Relaxed surfaces of ZrIn2Br6 (I4/m)

Miller indices refer to the conventional cell with roughly a = 7.3 Å, c = 10.8 Å. A slab's termination, or an adsorbate's site, needn't be the most stable one. Unless it was free, the lattice is the bulk crystal's, which may come from another functional.

A (101) slab (12 Br, 4 In and 2 Zr atoms), relaxed in r2SCAN+rVV10 with the first 8 atoms held:
18
Lattice="7.2026 0 0 -3.6013 6.5321 0 0 0 24.7054" pbc="T T F"
Br 1.386 5.762 10.513
Br 0 2.203 10.804
In 3.601 2.273 10.85
Br -2.205 5.311 11.196
Br 2.205 3.782 13.509
In 0 0.288 13.855
Br 3.601 0.358 13.902
Br -1.386 3.331 14.192
Br 5.837 1.156 7.442
Br 3.62 4.221 8.009
Br 2.233 0.739 8.169
In -0.158 4.231 8.286
Zr 3.595 6.511 9.273
Zr 3.608 2.582 15.433
In 0.158 4.862 16.42
Br 1.369 1.822 16.537
Br 3.583 4.872 16.697
Br 4.967 1.405 17.264

A (101) slab with H added as an adsorbate (12 Br, 1 H, 4 In and 2 Zr atoms), relaxed in r2SCAN+rVV10 with the first 10 atoms held:
19
Lattice="7.2026 0 0 -3.6013 6.5321 0 0 0 24.7054" pbc="T T F"
Br 5.837 1.156 6.192
Br 3.62 4.221 6.759
Br 2.233 0.739 6.919
In -0.158 4.231 7.036
Zr 3.595 6.511 8.023
Br 1.386 5.762 9.263
Br 0 2.203 9.554
In 3.601 2.273 9.6
Br -2.205 5.311 9.946
Br 2.205 3.782 12.259
In 0.185 0.374 12.663
Br 3.384 0.469 12.78
Br -1.502 3.173 12.896
Zr 3.473 2.869 14.449
In 0.334 4.801 14.644
H 2.244 4.43 15.025
Br 1.152 1.893 15.363
Br -2.475 4.773 15.773
Br 4.633 1.102 16.002

A (101) slab with H added as an adsorbate (12 Br, 1 H, 4 In and 2 Zr atoms), relaxed in r2SCAN+rVV10 with the first 10 atoms held:
19
Lattice="7.2026 0 0 -3.6013 6.5321 0 0 0 24.7054" pbc="T T F"
Br 5.837 1.156 6.192
Br 3.62 4.221 6.759
Br 2.233 0.739 6.919
In -0.158 4.231 7.036
Zr 3.595 6.511 8.023
Br 1.386 5.762 9.263
Br 0 2.203 9.554
In 3.601 2.273 9.6
Br -2.205 5.311 9.946
Br 2.205 3.782 12.259
In -0.038 0.27 12.555
Br -1.552 3.141 12.724
Br 3.465 0.395 13.125
Zr 3.581 2.953 14.451
In -0.233 4.593 14.884
H -2.138 4.286 15.196
Br 1.098 2.079 15.271
Br 2.641 5.198 15.486
Br 4.543 1.722 16.436

A (101) slab with H added as an adsorbate (12 Br, 1 H, 4 In and 2 Zr atoms, net moment 1 μB), relaxed in r2SCAN+rVV10 with the first 10 atoms held:
19
Lattice="7.2026 0 0 -3.6013 6.5321 0 0 0 24.7054" pbc="T T F"
Br 5.837 1.156 6.192
Br 3.62 4.221 6.759
Br 2.233 0.739 6.919
In -0.158 4.231 7.036
Zr 3.595 6.511 8.023
Br 1.386 5.762 9.263
Br 0 2.203 9.554
In 3.601 2.273 9.6
Br -2.205 5.311 9.946
Br 2.205 3.782 12.259
In 7.089 0.178 12.578
Br 3.808 0.454 13.182
Br -1.478 3.689 13.178
Zr 3.457 2.85 14.495
In 0.097 4.808 15.096
Br 1.017 2.233 15.401
Br 2.784 5.323 15.448
H -0.929 5.511 16.283
Br 4.7 2.156 16.577

A (101) slab with H added as an adsorbate (12 Br, 1 H, 4 In and 2 Zr atoms, net moment 1 μB), relaxed in r2SCAN+rVV10 with the first 10 atoms held:
19
Lattice="7.2026 0 0 -3.6013 6.5321 0 0 0 24.7054" pbc="T T F"
Br 5.837 1.156 6.192
Br 3.62 4.221 6.759
Br 2.233 0.739 6.919
In -0.158 4.231 7.036
Zr 3.595 6.511 8.023
Br 1.386 5.762 9.263
Br 0 2.203 9.554
In 3.601 2.273 9.6
Br -2.205 5.311 9.946
Br 2.205 3.782 12.259
H 6.44 0.693 12.047
Br 3.509 0.325 12.697
In -3.172 6.109 12.723
Br -1.506 3.258 12.982
Zr 3.518 2.452 14.243
Br 1.193 1.688 15.157
In 0.048 4.69 15.223
Br 3.378 4.773 15.524
Br 4.827 1.359 16.127

A (101) slab (12 Br, 4 In and 2 Zr atoms), relaxed in r2SCAN+rVV10 with the first 10 atoms held:
18
Lattice="7.2026 0 0 -3.6013 6.5321 0 0 0 24.7054" pbc="T T F"
Br 5.837 1.156 6.192
Br 3.62 4.221 6.759
Br 2.233 0.739 6.919
In -0.158 4.231 7.036
Zr 3.595 6.511 8.023
Br 1.386 5.762 9.263
Br 0 2.203 9.554
In 3.601 2.273 9.6
Br -2.205 5.311 9.946
Br 2.205 3.782 12.259
In 0.034 0.198 12.613
Br 3.54 0.371 12.667
Br -1.405 3.258 12.855
Zr 3.615 2.581 14.188
In 0.087 4.831 15.095
Br 1.378 1.863 15.311
Br 3.678 4.88 15.431
Br 4.983 1.377 15.988

A (101) slab with H added as an adsorbate (12 Br, 1 H, 4 In and 2 Zr atoms, net moment 1 μB), relaxed in HSE06+D4 with the first 10 atoms held:
19
Lattice="7.2026 0 0 -3.6013 6.5321 0 0 0 24.7054" pbc="T T F"
Br 5.837 1.156 6.192
Br 3.62 4.221 6.759
Br 2.233 0.739 6.919
In -0.158 4.231 7.036
Zr 3.595 6.511 8.023
Br 1.386 5.762 9.263
Br 0 2.203 9.554
In 3.601 2.273 9.6
Br -2.205 5.311 9.946
Br 2.205 3.782 12.259
In -0.054 0.384 12.614
Br 3.704 0.493 13.281
Br -1.516 3.779 13.263
Zr 3.379 2.922 14.544
In 0.01 4.873 15.197
Br 0.931 2.32 15.485
Br 2.66 5.385 15.51
H -0.99 5.556 16.399
Br 4.617 2.226 16.629

A (101) slab (12 Br, 4 In and 2 Zr atoms), relaxed in HSE06+D4 with the first 10 atoms held:
18
Lattice="7.2026 0 0 -3.6013 6.5321 0 0 0 24.7054" pbc="T T F"
Br 5.837 1.156 6.192
Br 3.62 4.221 6.759
Br 2.233 0.739 6.919
In -0.158 4.231 7.036
Zr 3.595 6.511 8.023
Br 1.386 5.762 9.263
Br 0 2.203 9.554
In 3.601 2.273 9.6
Br -2.205 5.311 9.946
Br 2.205 3.782 12.259
In 0.011 0.4 12.635
Br 3.612 0.457 12.822
Br -1.443 3.492 12.973
Zr 3.595 2.712 14.233
Br 1.43 1.936 15.444
In -0.073 4.988 15.559
Br 3.552 4.965 15.551
Br 5.032 1.595 16.062
